Cu2SnS2Te (Imm2)

Cu2SnS2Te was modelled from Ag2SnS2Te (Imm2; itself a constructed crystal) by replacing Ag by Cu.

How was it computed?
The geometry is from HSE06 (our DFT code, 420 eV cutoff) under symmetry constraints. Single-point runs followed with r2SCAN+rVV10 (VASP). Values from r2SCAN (our DFT code) and the machine-learned potential PET-OMat-S follow a separate relaxation.

Computing times, on virtual CPUs of a shared AMD EPYC server
Method | k-points | One run
HSE06 (our DFT code) | 6×6×6 | 81 s on 4 CPUs
HSE06 (VASP) | 4×4×4 | not given
r2SCAN (our DFT code) | 6×6×6 | 77 s on 1 CPU
r2SCAN+rVV10 (VASP) | 6×6×6 | not given
MGGAC (VASP) | 6×6×6 | not given
PBEsol0 (our DFT code) | 4×4×4 | 2.1 min on 1 CPU
PET-OMat-S | n/a | under 1 s on 1 CPU
One run is the wall time to compute the 6-atom cell from scratch, at fixed geometry with those k-points, plus any analysis of its bands, orbitals and charges, which differs between methods. Semilocal runs correct the energies, forces and stresses of HSE06 (VASP) for a coarse k-mesh, and a single run's time leaves them out.

Spin-orbit coupling is left out of the properties listed below, though the crystal holds Te. The formation energy's elemental references include the S8 molecule.

Where are the atoms?
The crystal is orthorhombic (Imm2). Its primitive cell in extended XYZ format, in Å:
6
Lattice="-4.0754 0 0 0 0 -5.6929 2.0377 -5.9486 -2.8465" pbc="T T T"
S 0 -2.092 -1.684
S -2.038 -3.856 -4.531
Cu 0 -3.714 -5.697
Cu -2.038 -2.235 -2.851
Sn 0 0 -0.494
Te -2.038 0 -4.319

Cu has 3 S at 2.33 to 2.35 and 1 Te at 2.67 Å; Sn has 2 S at 2.41 and 2 Te at 2.76 Å.

What does the calculation predict?
Method | Band gap (eV) | Formation energy (eV/atom) | Volume per atom (Å³) | Bulk modulus (GPa)
HSE06 | 1.03 | −0.356 | 23.00 | n/a
r2SCAN | 0.11 | −0.324 | 22.59 | n/a
PET-OMat-S | n/a | −0.251 | 23.07 | 57
r2SCAN+rVV10 | 0.25 | n/a | n/a | n/a

In HSE06 the gap is direct; the valence edge is mainly Cu d and S p. The hybrid PBEsol0 in our DFT code disagrees on the band gap, giving 1.62 eV.

What is known of its stability?
At 0 K, PET-OMat-S finds no imaginary vibration in a supercell of 48 atoms.